Relaxed structures: amorphous SiO2/HfO2 with an oxide layer of 75% Ca and 25% Ge

Each slab has the added oxide between SiO2 below and HfO2 above. Learned potentials melted, quenched and relaxed it. DFT then relaxed only its middle, for up to 12 steps.

A slab (Ca6Ge2Hf24O106Si24), relaxed in r2SCAN:
162
Lattice="10.5 0 0 0 10.5 0 0 0 29" pbc="T T F"
O 5.676 0.878 5.282
O 5.989 3.707 5.415
O 4.788 8.552 5.498
O 7.83 5.786 5.69
O 5.156 6.067 6.045
O -0.001 6.681 6.137
Si 5.198 10.013 6.101
Si 5.959 2.256 6.165
Si 6.423 5.077 6.191
O 2.629 6.923 6.177
Si 4.192 7.309 6.404
Si 8.938 6.659 6.545
O 8.448 8.192 6.538
O 2.158 2.069 6.559
O 1.403 4.589 6.554
O 8.978 0.225 6.773
O 7.445 2.252 6.788
O 3.774 10.405 6.771
Si 1.363 6.176 6.877
O 10.113 2.678 7.08
O 6.44 9.789 7.123
Si 1.163 3.161 7.241
O 4.737 2.256 7.265
Si 8.029 9.513 7.331
Si 3.377 1.341 7.355
Si 8.837 1.728 7.385
O 6.666 4.734 7.785
O 4.245 7.67 8.002
O 8.926 6.031 8.055
O 1.363 6.406 8.505
O 6.693 7.176 8.626
Si 7.486 5.762 8.739
O 1.645 3.34 8.796
O 2.813 1.052 8.852
O 8.263 9.516 8.941
O 8.643 1.626 8.993
Si 5.213 7.354 9.243
Si 1.459 4.952 9.418
O 10.415 4.953 9.811
Si 8.075 0.338 9.905
O 5.156 8.826 9.952
O 1.762 9.445 10.116
O 7.834 5.098 10.243
Si 2.389 0.462 10.256
O 5.034 6.197 10.29
O 6.531 0.422 10.524
O 2.43 5.047 10.694
O 1.215 1.445 10.828
Si 9.323 4.766 10.916
Si 5.192 10.054 10.929
O 3.881 0.528 10.967
O 8.957 0.267 11.261
O 9.588 3.242 11.448
Si 1.369 8.708 11.527
O 10.282 8.315 11.609
Si 0.49 2.419 11.869
Ca 6.083 5.598 12.084
O 2.132 7.397 12.066
Si 2.799 4.481 12.184
O 9.536 5.713 12.185
O 4.296 3.946 12.332
O 1.583 3.415 12.478
O 5.005 9.438 12.478
O 2.046 9.895 12.498
Si 9.545 7.306 12.712
Si 8.96 0.649 12.837
O 7.989 7.573 12.983
O 10.281 1.616 13.092
Si 3.51 9.741 13.27
O 7.626 1.368 13.385
Ca 5.327 2.364 13.605
O 2.632 5.437 13.571
O 9.321 9.891 13.795
O 6.86 4.431 13.917
Ge 1.939 7.12 13.901
O 0.135 7.229 13.951
O 3.826 0.601 14.056
Ca 8.85 3.265 14.202
O 3.153 8.445 14.244
Ca 6.968 9.096 14.293
Ge 9.876 10.017 15.51
O 4.742 3.428 15.623
O 1.611 3.219 15.694
Hf 3.026 4.637 15.686
O 1.954 6.559 15.732
O 5.249 9.091 15.742
Hf 6.385 4.77 15.817
O 4.665 6.014 15.803
O 0.936 9.301 15.802
O 10.005 1.227 15.918
O 8.455 9.161 16.078
Ca 3.338 10.337 16.087
O 7.932 3.361 16.152
O 6.976 6.658 16.664
Hf 5.091 7.639 16.973
Hf 0.725 2.227 17.16
Hf 1.101 7.746 17.207
O 9.915 6.564 17.407
O 3.037 4.397 17.651
O 2.969 8.666 17.714
Hf 8.359 7.926 17.78
O 2.17 1.093 17.866
O 10.1 3.781 17.861
O 6.454 4.202 17.882
Ca 4.701 2.726 18.01
Hf 8.194 2.879 18.092
O 6.496 8.693 18.13
O 10.102 9.056 18.097
O 4.59 0.505 18.226
O 6.884 1.534 18.568
O 9.805 1.219 18.698
O 4.742 6.532 18.824
O 1.427 6.649 18.945
Hf 10.112 5.36 19.169
Hf 2.98 10.148 19.166
O 8.166 6.579 19.328
Hf 6.277 10.293 19.263
Hf 2.988 5.389 19.358
Hf 6.41 5.504 19.38
Si 9.954 10.219 19.36
O 8.388 9.61 19.723
O 8.26 4.076 19.752
O 1.256 4.261 19.847
O 1.036 9.785 19.836
O 4.695 4.149 19.862
O 4.636 9.27 19.933
O 2.949 0.091 21.442
O 6.449 0.094 21.443
O 9.942 0.096 21.444
O 2.951 5.341 21.442
O 6.448 5.344 21.441
O 9.942 5.345 21.442
O 2.954 2.815 21.634
O 6.454 2.817 21.639
O 9.954 2.819 21.639
O 2.955 8.065 21.635
O 6.455 8.068 21.64
O 9.953 8.069 21.639
Hf 1.204 3.931 21.926
Hf 4.704 3.932 21.926
Hf 8.203 3.935 21.929
Hf 1.204 9.181 21.926
Hf 4.705 9.182 21.927
Hf 8.203 9.185 21.93
Hf 2.954 1.346 23.026
Hf 6.454 1.347 23.029
Hf 9.953 1.349 23.028
Hf 2.954 6.595 23.024
Hf 6.454 6.595 23.028
Hf 9.953 6.598 23.027
O 1.201 0.052 23.396
O 4.704 0.052 23.398
O 8.199 0.055 23.403
O 1.201 5.302 23.394
O 4.704 5.301 23.397
O 8.199 5.305 23.401
O 1.206 2.493 23.452
O 4.702 2.494 23.453
O 8.205 2.497 23.454
O 1.206 7.743 23.452
O 4.703 7.743 23.453
O 8.205 7.746 23.455

A slab (Ca6Ge2Hf24O106Si24), relaxed in r2SCAN:
162
Lattice="10.5 0 0 0 10.5 0 0 0 29" pbc="T T F"
O 1.223 1.496 5.502
O 0.797 4.043 5.494
O 8.543 4.627 5.47
O 10.306 6.548 5.492
O 5.775 4.204 5.731
O 3.434 2.932 5.786
O 0.224 9.252 5.83
Si 10.056 5 5.975
Si 1.808 2.898 6.11
Si 1.114 0.074 6.283
Si 7.151 4.893 6.294
O 6.842 6.506 6.326
O 2.092 7.518 6.323
O 2.669 10.062 6.336
Si 0.482 7.724 6.375
O 4.549 8.046 6.632
Si 4.738 3.371 6.688
Si 3.081 8.616 6.97
Si 5.918 7.465 7.263
O 5.706 2.26 7.459
O 10.038 4.964 7.606
O 0.391 0.531 7.651
O 1.788 3.089 7.748
O 7.397 4.171 7.741
O 6.677 8.809 7.745
O 8.363 1.619 7.836
O 4.088 4.281 7.885
O 0.072 7.45 7.95
Si 7.131 2.637 8.226
Si 9.507 0.617 8.458
O 2.691 8.867 8.536
Si 2.647 4.184 8.62
O 1.87 5.605 8.61
Si 0.286 5.98 8.631
O 5.611 6.534 8.556
O 8.942 9.605 8.563
Si 7.537 9.067 9.091
O 6.91 2.603 9.804
O 6.803 10.364 9.783
Si 3.375 9.22 9.912
O 3.999 0.226 10.028
O 9.934 1.046 9.999
O 7.305 7.754 10.017
O 10.088 5.998 10.108
O 2.897 3.846 10.192
Si 5.665 7.027 10.185
O 4.913 8.592 10.163
O 4.303 6.052 10.428
O 7.615 4.975 10.687
Si 5.465 10.25 10.652
Si 6.8 3.595 11.049
O 2.502 8.628 11.083
Si 3.908 4.696 11.189
Si 8.975 5.659 11.246
O 5.275 3.83 11.444
Si 10.119 0.737 11.586
O 5.89 6.938 11.9
O 0.964 10.425 11.989
O 8.736 0.07 12.131
O 9.781 4.595 12.21
O 5.587 10.487 12.169
O 7.506 2.913 12.316
O 8.668 6.814 12.338
O 10.333 2.094 12.461
Si 1.773 9.091 12.45
O 3.256 4.929 12.631
Ca 1.227 5.765 12.916
O 0.818 7.928 12.91
Ge 9.084 3.169 13.005
Ge 7.121 7.295 13.037
O 2.961 9.325 13.597
O 7.525 8.838 13.669
Si 8.281 10.268 13.678
Ca 4.769 0.463 14.082
O 7.205 0.749 14.42
Ca 4.492 5.359 14.499
O 6.55 6.508 14.52
O 9.609 10.283 14.576
O 8.812 3.111 14.679
Ca 10.209 8.065 14.842
O 0.408 5.943 14.932
O 2.876 1.455 15.043
O 3.076 7.006 15.079
Si 3.031 8.628 15.155
Ca 0.759 0.813 15.602
O 5.546 2.625 15.642
O 2.919 4.242 15.804
O 1.652 9.133 15.845
O 4.424 9.274 15.819
Hf 7.498 2.078 15.889
O 8.492 8.159 16.23
Hf 3.718 2.523 16.378
Hf 1.6 5.595 16.373
Hf 6.953 6.878 16.526
O 8.038 5.402 16.93
O 8.982 2.447 17.15
O 5.366 5.513 17.169
O 7.024 0.62 17.458
O 3.664 0.793 17.631
O 10.356 0.091 17.65
O 0.21 5.015 17.732
O 2.09 6.87 17.775
Hf 5.171 9.801 17.797
O 6.699 8.433 17.936
Hf 8.691 9.31 17.877
Hf 8.936 4.213 18.216
Ca 1.683 9.136 18.193
O 4.222 3.307 18.372
Si 5.406 4.472 18.439
O 1.593 2.416 18.526
O 6.756 3.509 18.551
O 9.953 8.052 18.569
O 4.034 8.56 18.675
Hf 0.064 1.358 19.247
Hf 7.272 1.572 19.382
Hf 3.285 1.675 19.398
Hf 0.356 6.45 19.409
Hf 3.351 6.808 19.46
O 5.364 0.555 19.616
O 8.652 0.053 19.681
O 9.015 2.632 19.681
O 5.096 5.379 19.742
O 1.82 0.285 19.846
O 9.094 5.396 19.82
O 1.98 5.263 19.884
O 1.794 7.863 20.043
O 0.093 1.311 21.478
O 3.6 1.308 21.473
O 7.105 1.308 21.473
O 0.103 6.563 21.487
O 3.609 6.562 21.478
O 7.104 6.561 21.482
O 0.101 4.037 21.676
O 3.604 4.034 21.663
O 7.103 4.033 21.672
O 0.099 9.283 21.679
O 3.6 9.282 21.672
O 7.103 9.28 21.674
Hf 1.854 5.153 21.962
Hf 5.354 5.152 21.96
Hf 8.851 5.153 21.968
Hf 1.849 10.4 21.961
Hf 5.352 10.396 21.955
Hf 8.849 10.4 21.962
Hf 0.1 2.565 23.062
Hf 3.602 2.565 23.054
Hf 7.1 2.56 23.059
Hf 0.101 7.816 23.072
Hf 3.602 7.814 23.065
Hf 7.101 7.813 23.068
O 1.849 1.273 23.429
O 5.352 1.269 23.424
O 8.847 1.27 23.435
O 1.86 6.521 23.437
O 5.353 6.518 23.438
O 8.85 6.52 23.444
O 1.855 3.713 23.484
O 5.348 3.71 23.485
O 8.849 3.712 23.492
O 1.851 8.964 23.492
O 5.351 8.962 23.488
O 8.849 8.964 23.496

A slab (Ca6Ge2Hf24O106Si24), relaxed in r2SCAN:
162
Lattice="10.5 0 0 0 10.5 0 0 0 29" pbc="T T F"
O 5.078 5.465 5.524
O 4.267 8.167 5.47
O 4.216 2.88 5.598
O 3.462 0.288 5.713
O 9.48 2.924 5.91
O 1.594 2.156 5.992
O 6.843 3.628 5.962
Si 5.203 6.975 6.149
O 1.657 8.867 6.109
Si 5.261 3.991 6.223
Si 3.259 9.254 6.22
O 10.28 0.239 6.345
Si 3.172 1.799 6.269
O 6.788 7.422 6.252
O 8.656 5.58 6.433
Si 0.085 1.847 6.541
Si 8.335 3.964 6.537
O 9.494 8.159 6.481
Si 0.212 9.227 6.832
Si 8.275 7.118 6.913
O 4.516 6.729 7.589
O 4.916 3.97 7.836
O 3.715 9.208 7.791
O 3.427 1.845 7.88
O 0.013 2.103 8.143
O 8.313 3.641 8.118
O 8.092 7.309 8.533
O 0.502 9.185 8.451
Si 3.869 7.798 8.588
Si 4.4 2.756 8.809
Si 9.313 2.744 9.011
O 2.362 7.375 9.016
O 5.733 1.923 9.204
Si 1.065 8.162 9.549
O 8.354 1.645 9.677
O 3.148 3.348 9.792
O 0.074 3.526 10.012
O 10.377 7.102 9.955
Si 8.745 7.189 9.981
O 4.685 8.05 9.951
Si 6.834 2.06 10.498
Si 1.661 3.423 10.546
O 7.416 3.616 10.509
O 5.768 5.803 10.544
O 8.414 5.829 10.799
O 8.213 8.379 10.935
O 1.359 8.95 10.909
Si 7.046 5.007 11.149
Si 5 7.085 11.203
O 1.807 4.805 11.454
O 7.221 0.784 11.555
O 1.68 2.135 11.557
O 5.603 2.551 11.724
O 3.635 6.685 11.981
O 9.939 10.468 11.959
O 5.984 7.842 12.233
Si 0.667 9.441 12.286
Si 7.568 8.093 12.438
Si 8.456 0.367 12.474
Ca 10.425 6.204 12.521
Si 2.894 5.353 12.6
O 6.681 4.787 12.72
O 4.036 4.285 12.939
Si 5.517 3.567 12.983
O 1.879 10.233 13.027
Ge 1.94 1.472 13.111
O 8.396 6.97 13.188
O 7.814 9.53 13.246
O 0.334 8.267 13.309
O 8.606 1.499 13.643
O 3.519 1.622 13.839
O 1.868 5.752 13.773
O 0.686 1.984 14.238
Ca 6.074 0.816 14.447
O 5.963 3.062 14.419
Ca 2.629 8.59 14.798
O 4.958 9.314 14.766
Si 9.692 1.645 14.917
Ca 9 8.362 15.04
Ca 7.532 5.2 15.122
O 6.81 7.341 15.307
O 9.518 0.187 15.638
Ge 3.338 1.531 15.625
Si 5.422 8.036 15.623
O 9.394 3.041 15.701
Ca 1.114 4.676 15.663
O 9.61 6.348 15.731
O 4.128 7.018 15.711
O 2.586 0.005 16.003
O 2.855 3.153 16.009
O 4.912 1.234 16.419
O 5.385 8.513 17.275
O 0.07 8.519 17.423
O 7.964 4.934 17.5
O 5.211 5.036 17.522
O 2.637 5.176 17.545
O 8.115 8.557 17.483
O 0.108 1.546 17.61
O 8.018 1.469 17.618
O 0.021 4.867 17.631
O 2.8 8.442 17.578
Hf 9.397 6.703 17.719
Hf 3.898 3.466 17.805
Hf 4.038 6.732 17.83
Hf 3.912 10.188 17.765
Hf 9.436 10.281 17.798
Hf 9.337 3.183 17.895
O 3.053 1.551 18.04
O 5.571 3.059 18.964
Hf 6.664 5.007 19.023
Hf 6.78 8.514 18.995
O 5.582 10.343 18.976
Hf 1.41 8.48 19.081
Hf 1.404 1.497 19.169
Hf 6.775 1.472 19.152
Hf 1.372 5.022 19.181
O 5.56 6.841 19.217
O 0.27 6.767 19.279
O 0.311 10.233 19.325
O 0.292 3.223 19.445
O 8.054 6.738 19.45
O 2.838 10.118 19.547
O 8.113 10.211 19.543
O 8.061 3.277 19.561
O 2.859 3.489 19.557
O 2.816 6.758 19.568
O 1.682 1.51 21.221
O 6.932 1.507 21.221
O 1.682 5.008 21.223
O 6.929 5.01 21.223
O 1.682 8.509 21.22
O 6.932 8.505 21.22
O 4.209 1.51 21.422
O 9.462 1.506 21.421
O 4.21 5.012 21.421
O 9.46 5.004 21.422
O 4.21 8.51 21.419
O 9.46 8.507 21.418
Hf 3.099 3.26 21.705
Hf 8.349 3.255 21.707
Hf 3.098 6.761 21.706
Hf 8.349 6.756 21.705
Hf 3.099 10.259 21.706
Hf 8.35 10.258 21.705
Hf 0.438 1.505 22.808
Hf 5.684 1.508 22.808
Hf 0.435 5.004 22.808
Hf 5.684 5.009 22.809
Hf 0.434 8.505 22.807
Hf 5.687 8.508 22.807
O 1.733 3.257 23.179
O 4.539 3.261 23.234
O 6.98 3.257 23.177
O 9.792 3.254 23.233
O 1.733 6.759 23.179
O 4.542 6.762 23.233
O 6.983 6.76 23.18
O 9.792 6.756 23.23
O 1.733 10.257 23.179
O 4.541 10.258 23.232
O 6.982 10.26 23.177
O 9.792 10.255 23.232

A slab (Ca6Ge2Hf24O106Si24), relaxed in r2SCAN:
162
Lattice="10.5 0 0 0 10.5 0 0 0 29" pbc="T T F"
O 6.141 0.869 5.373
O 4.824 8.987 5.494
O 6.362 3.542 5.6
O 5.346 5.989 5.551
O 8.602 1.873 5.66
O 3.577 0.885 5.993
Si 7.016 2.098 6
Si 4.957 0.007 6.101
O 0.947 1.643 6.134
O 10.083 3.88 6.123
O 1.465 5.712 6.227
O 9.335 6.486 6.184
Si 5.143 7.518 6.161
Si 9.977 2.309 6.469
Si 5.979 4.816 6.529
O 6.708 7.78 6.641
Si 10.425 5.354 6.679
Si 2.174 0.802 6.814
O 1.809 9.721 6.786
O 3.753 7.246 7.024
Si 7.979 6.825 7.059
O 7.331 5.355 7.249
Si 2.366 6.455 7.378
O 6.782 2.084 7.613
O 5.356 10.391 7.699
O 5.014 4.557 7.81
O 1.222 7.476 7.923
O 9.706 1.882 8.015
Si 1.21 9.049 8.133
O 10.347 5.186 8.295
O 2.41 1.189 8.41
O 8.545 7.534 8.379
O 10.334 9.829 8.408
Si 6.513 0.741 8.47
O 2.702 5.34 8.505
O 7.905 10.429 8.488
Si 9.359 0.531 8.85
Si 4.13 4.897 9.126
O 2.243 9.349 9.407
Ca 6.711 3.538 9.486
Si 2.663 0.406 9.795
O 6.327 1.42 9.885
Si 10.027 4.959 9.892
O 4.471 6.301 9.934
Si 8.279 7.24 9.974
O 4.542 3.712 10.052
O 8.859 3.895 10.21
O 7.019 6.181 10.238
O 9.554 0.787 10.441
O 4.085 0.301 10.529
O 9.59 6.454 10.463
O 0.854 4.56 10.713
O 7.899 8.549 10.829
O 1.63 0.994 10.869
Si 5.613 6.324 11.065
Si 0.265 0.41 11.533
O 5.491 7.844 11.669
O 0.478 9.327 11.77
Si 4.941 0.717 11.929
Ca 3.175 8.591 11.858
O 6.402 10.425 11.932
O 3.03 4.264 12.033
Ca 8.764 2.576 12.084
Si 1.621 5.024 12.084
Si 6.823 8.866 12.059
O 5.546 5.129 12.199
O 1.744 6.636 12.174
O 5.061 2.333 12.256
Si 4.464 3.835 12.612
O 10.383 1.26 12.811
O 4.119 10.37 13.024
Hf 0.536 8.056 13.323
O 0.823 4.344 13.366
O 7.283 8.36 13.461
O 9.788 6.467 13.574
O 8.651 4.102 13.735
O 2.273 8.543 13.975
Si 10.015 4.962 14.143
O 4.241 3.918 14.214
Ca 7.311 6.3 14.223
O 10.114 9.296 14.652
Ca 0.757 0.805 14.868
O 6.476 3.163 15.144
Ca 3.938 9.526 15.183
Si 5.14 3.977 15.596
O 9.437 1.76 15.719
O 5.595 5.574 15.746
Hf 8.3 3.377 15.843
O 9.932 4.843 15.779
O 8.515 7.182 15.797
O 2.858 0.769 15.935
Ge 9.246 8.729 16.057
O 4.452 3.366 16.945
O 8.343 9.886 17.023
O 7.774 4.894 17.205
O 0.009 8.038 17.173
O 4.745 8.29 17.181
O 0.611 10.498 17.394
O 7.8 2.359 17.571
O 0.671 2.518 17.6
Hf 9.352 6.271 17.642
Hf 5.833 6.498 17.619
Hf 2.242 1.166 17.72
Hf 9.439 1.168 17.779
O 0.892 5.563 17.821
O 3.889 5.762 17.846
O 7.633 7.379 18.032
Ge 2.374 6.114 18.546
O 2.626 10.06 18.864
Hf 7.568 3.709 19.048
Hf 4.309 3.766 19.008
O 5.977 5.01 19.033
Hf 0.583 9.028 18.959
Hf 4.473 9.107 19.014
O 6.077 10.195 18.976
Hf 0.595 3.823 19.119
Hf 7.697 9.062 19.068
O 9.358 4.858 19.16
O 2.707 2.341 19.349
O 9.421 10.188 19.31
O 2.314 7.634 19.378
O 9.492 2.366 19.526
O 5.883 2.551 19.54
O 5.751 7.616 19.543
O 9.659 7.577 19.481
O 2.44 4.772 19.666
O 7.713 8.785 21.15
O 0.712 3.535 21.157
O 4.205 3.538 21.155
O 7.713 3.535 21.154
O 0.71 8.785 21.152
O 4.205 8.787 21.152
O 0.715 1.008 21.347
O 4.213 1.012 21.346
O 7.714 1.01 21.348
O 0.716 6.257 21.348
O 4.213 6.261 21.347
O 7.715 6.259 21.342
Hf 2.463 2.129 21.64
Hf 5.965 2.127 21.638
Hf 9.465 2.127 21.64
Hf 2.463 7.378 21.639
Hf 5.965 7.377 21.634
Hf 9.466 7.376 21.635
Hf 0.715 4.792 22.741
Hf 4.213 4.794 22.739
Hf 7.715 4.793 22.735
Hf 0.713 10.04 22.737
Hf 4.213 10.044 22.736
Hf 7.714 10.039 22.735
O 2.463 3.502 23.112
O 5.963 3.502 23.106
O 9.464 3.499 23.11
O 9.463 8.748 23.105
O 2.461 8.751 23.108
O 5.964 8.751 23.102
O 2.465 0.693 23.166
O 5.964 0.691 23.165
O 9.465 0.69 23.167
O 2.466 5.944 23.168
O 5.967 5.943 23.162
O 9.463 5.942 23.164

A slab (Ca6Ge2Hf24O106Si24), relaxed in r2SCAN:
162
Lattice="10.5 0 0 0 10.5 0 0 0 29" pbc="T T F"
O 1.266 4.502 5.365
O 9.204 5.132 5.543
O 0.423 7.21 5.474
O 2.024 1.841 5.691
O 6.231 4.824 5.73
O 7.524 7.031 5.799
O 1.295 9.807 5.759
Si 0.225 5.643 5.93
O 9.134 9.117 5.914
O 6.347 9.361 5.88
O 3.734 3.728 6.074
Si 7.704 5.474 6.137
Si 2.143 3.384 6.194
Si 0.193 8.676 6.199
O 3.873 10.435 6.283
Si 2.305 0.413 6.425
Si 7.675 8.526 6.361
Si 4.957 4.532 6.759
Si 5.14 9.681 6.956
O 4.251 5.845 7.397
O 0.579 5.734 7.524
O 1.551 3.405 7.736
O 7.866 5.01 7.686
O 4.654 8.32 7.695
O 0.396 8.59 7.79
O 2.048 0.667 8.008
O 5.615 3.677 7.976
O 7.579 8.41 7.986
O 5.914 10.472 8.157
O 7.849 2.363 8.425
Si 7.139 3.821 8.505
Si 4.088 7.032 8.485
Si 1.022 4.642 8.648
O 2.556 7.418 8.835
Si 7.001 9.549 8.98
Si 1.189 8.236 9.139
O 10.285 1.347 9.237
Si 1.257 0.691 9.426
O 10.144 4.635 9.543
O 8.187 10.471 9.523
Si 8.695 1.508 9.551
O 2.17 4.885 9.796
O 4.934 6.722 9.818
O 1.33 9.634 9.947
O 0.325 7.207 10.034
O 7.017 4.195 10.077
O 6.341 8.881 10.324
O 5.851 1.783 10.516
O 2.005 1.552 10.57
Si 10.121 5.88 10.62
O 8.392 2.209 10.992
Si 6.842 2.879 11.043
Si 5.469 7.656 11.019
O 8.674 6.318 11.102
Si 2.126 4.99 11.442
Ca 5.257 0.158 11.7
O 0.528 5.251 11.845
O 4.328 8.487 11.808
Si 2.114 1.994 12.135
O 3.034 6.136 12.054
O 6.352 6.838 12.096
O 2.456 3.592 12.168
O 6.38 3.393 12.507
Si 7.899 6.533 12.499
O 3.486 1.305 12.702
O 0.914 1.697 13.132
O 0.932 7.784 13.06
Hf 2.88 7.833 13.163
O 8.106 5.169 13.35
O 8.516 7.806 13.281
Si 7.135 3.918 13.839
Ca 10.349 3.582 13.948
O 5.173 10.435 13.948
O 8.246 2.731 14.141
O 2.707 9.708 14.076
Si 3.697 0.519 14.156
O 8.752 10.183 14.444
Ge 0.769 6.962 14.645
Si 8.639 8.556 14.734
O 2.575 6.941 14.945
O 6.164 4.391 14.973
Ca 0.788 10.49 15.003
O 0.118 5.474 15.086
Ge 8.352 1.281 15.234
O 3.301 1.429 15.432
O 10.132 8.182 15.403
Ca 4.221 3.799 15.606
O 9.992 1.691 15.71
O 7.454 8.101 15.689
O 6.742 1.208 15.809
Ca 5.785 9.551 15.854
Ca 6.538 6.56 17.203
O 4.649 8.03 17.218
O 4.53 5.298 17.284
O 1.347 0.141 17.353
O 4.875 2.687 17.429
O 8.585 5.585 17.432
O 1.46 7.9 17.404
O 8.46 0.188 17.483
O 1.443 2.65 17.476
O 8.352 2.732 17.54
O 1.49 5.383 17.502
O 4.915 0.181 17.588
Hf 10.315 6.542 17.686
Hf 3.132 1.462 17.769
Hf 3.13 6.787 17.789
Hf 6.624 1.586 17.883
Hf 10.145 1.614 17.852
O 6.747 8.337 18.729
O 9.922 8.233 18.778
Hf 1.359 9.335 18.912
Hf 1.464 4.056 19.025
Hf 4.89 4.173 18.994
Hf 8.332 4.236 18.966
Hf 4.905 9.236 18.982
Hf 8.342 9.459 19.048
O 3.188 2.935 19.246
O 6.605 3.028 19.286
O 10.147 3.071 19.252
O 3.137 8.202 19.285
O 3.047 0.227 19.39
O 6.586 5.496 19.372
O 10.229 5.576 19.441
O 6.664 0.292 19.494
O 10.207 0.259 19.454
O 3.176 5.521 19.474
O 1.396 4.374 21.11
O 4.9 4.365 21.113
O 8.396 4.369 21.11
O 1.391 9.62 21.11
O 4.898 9.616 21.115
O 8.388 9.619 21.113
O 1.397 1.644 21.311
O 4.897 1.641 21.318
O 8.395 1.644 21.314
O 1.395 6.896 21.296
O 4.894 6.89 21.303
O 8.392 6.894 21.3
Hf 3.144 0.53 21.606
Hf 6.645 0.527 21.607
Hf 10.144 0.53 21.599
Hf 3.142 5.777 21.594
Hf 6.644 5.775 21.594
Hf 10.143 5.779 21.588
Hf 1.397 3.116 22.696
Hf 4.898 3.112 22.7
Hf 8.398 3.115 22.698
Hf 1.393 8.36 22.689
Hf 4.895 8.357 22.694
Hf 8.393 8.358 22.692
O 3.146 1.964 23.132
O 6.648 1.962 23.135
O 10.148 1.964 23.127
O 3.144 4.403 23.066
O 6.649 4.402 23.068
O 10.146 4.404 23.061
O 3.141 7.208 23.12
O 6.643 7.206 23.12
O 10.144 7.208 23.116
O 3.139 9.648 23.068
O 6.642 9.646 23.073
O 10.139 9.649 23.064

A slab (Ca6Ge2Hf24O106Si24), relaxed in r2SCAN:
162
Lattice="10.5 0 0 0 10.5 0 0 0 29" pbc="T T F"
O 4.432 2.27 5.426
O 1.666 3.479 5.543
O 6.175 0.134 5.711
O 7.003 2.709 5.844
O 9.395 3.806 5.77
O 8.606 9.774 6.095
Si 5.783 1.675 6.153
Si 3.135 2.977 6.159
O 7.207 5.324 6.386
O 6.801 7.912 6.368
O 0.163 8.031 6.418
Si 0.353 3.848 6.494
Si 7.929 3.869 6.497
Si 7.053 9.508 6.537
O 0.58 0.2 6.651
O 3.737 4.37 6.724
Si 10.016 9.482 6.834
O 2.503 6.864 6.871
O 0.433 5.36 7.111
O 2.725 1.775 7.164
Si 6.63 6.561 7.273
Si 0.928 6.899 7.324
Si 3.577 5.791 7.47
O 0.365 2.667 7.641
O 5.041 6.431 7.562
Si 1.262 1.297 7.654
O 5.627 1.62 7.788
O 8.175 3.65 8.083
O 6.676 9.743 8.11
O 9.646 9.429 8.403
O 7.392 6.573 8.717
Si 6.426 0.661 8.845
O 2.892 5.455 8.901
O 0.65 7.372 8.879
O 1.536 0.612 9.083
O 7.923 1.244 9.108
Si 8.103 2.846 9.441
Si 10.214 8.513 9.594
O 2.395 2.877 10
Si 2.444 4.55 10.237
Si 7.878 6.601 10.222
O 5.823 0.362 10.272
O 9.501 2.914 10.313
O 6.815 3.354 10.264
O 0.829 4.888 10.26
O 8.928 7.818 10.406
Si 2.093 1.356 10.456
O 8.745 5.293 10.551
O 0.22 9.411 10.775
Si 10 4.371 10.946
O 3.415 0.602 10.985
O 6.65 6.721 11.258
Si 4.91 0.782 11.516
Ca 9.266 0.772 11.463
O 3.175 4.791 11.606
O 1.154 1.26 11.843
O 5.109 2.35 11.943
Si 6.63 3.043 11.877
O 7.685 1.984 12.342
O 10.127 4.317 12.543
Ca 10.21 8.114 12.536
O 6.554 4.458 12.649
Si 6.617 6.079 12.756
O 5.354 10.352 12.756
O 1.943 9.277 12.889
Si 1.132 0.112 13.13
O 10.038 10.246 13.339
Ca 3.445 3.349 13.374
O 0.956 6.544 13.381
O 7.991 6.56 13.486
O 5.267 6.527 13.591
Si 0.371 5.118 13.762
Ca 2.976 7.731 14.002
Si 5.131 0.196 14.331
O 1.533 4.118 14.326
O 1.503 0.733 14.595
O 4.082 1.382 14.579
O 4.762 4.042 14.999
O 9.893 5.173 15.089
O 4.424 9.476 15.107
O 6.495 0.669 15.164
Ge 5.084 5.693 15.205
O 7.709 8.626 15.367
Hf 8.366 6.62 15.502
Ca 10.236 10.001 15.698
Hf 2.881 0.168 16.006
O 6.588 5.848 15.978
O 3.743 6.502 15.958
O 2.131 8.709 16.014
O 9.917 2.504 16.208
Hf 0.896 3.752 16.222
O 9.932 7.757 16.212
Ge 7.134 9.946 16.27
O 2.548 2.625 16.427
Ca 5.669 2.693 16.54
O 8.431 0.29 17.223
O 1.188 0.259 17.427
O 4.217 0.947 17.541
Hf 2.767 7.4 17.5
O 0.986 5.488 17.591
O 8.439 5.988 17.585
O 6.246 9.575 17.691
O 7.572 3.181 17.917
Hf 9.3 2.094 18.041
Hf 10.004 7.193 18.091
O 0.894 2.838 18.276
O 3.415 9.008 18.349
Hf 2.961 2.367 18.369
O 4.606 3.674 18.368
O 1.251 7.983 18.759
O 9.45 8.851 19.05
Hf 7.85 4.783 19.095
O 3.431 6.193 19.177
Hf 0.966 9.971 19.192
Hf 4.79 10.079 19.209
Hf 7.693 9.866 19.317
Hf 0.759 4.491 19.396
O 9.452 3.549 19.524
Si 4.32 4.843 19.528
O 9.77 0.77 19.615
O 5.971 5.421 19.638
O 2.652 0.769 19.724
O 6.321 0.94 19.725
O 2.737 3.895 19.795
O 9.751 6.005 19.772
O 6.193 8.764 19.912
O 0.942 4.934 21.361
O 4.441 4.936 21.359
O 7.951 4.935 21.361
O 0.943 10.184 21.36
O 4.445 10.188 21.36
O 7.951 10.183 21.361
O 0.943 2.212 21.556
O 4.439 2.215 21.553
O 7.94 2.212 21.558
O 0.939 7.462 21.56
O 4.439 7.463 21.556
O 7.937 7.461 21.559
Hf 2.691 1.1 21.844
Hf 6.189 1.102 21.845
Hf 9.691 1.099 21.844
Hf 9.689 6.349 21.847
Hf 2.688 6.351 21.846
Hf 6.188 6.351 21.847
Hf 0.942 3.685 22.945
Hf 4.44 3.686 22.944
Hf 7.943 3.685 22.945
Hf 0.94 8.936 22.946
Hf 4.44 8.937 22.945
Hf 7.94 8.935 22.946
O 2.69 4.981 23.318
O 6.191 4.98 23.316
O 9.693 4.98 23.32
O 2.69 10.231 23.316
O 6.192 10.231 23.315
O 9.692 10.229 23.318
O 2.692 2.54 23.37
O 6.188 2.541 23.369
O 9.692 2.539 23.368
O 2.691 7.791 23.371
O 6.186 7.789 23.373
O 9.688 7.789 23.37
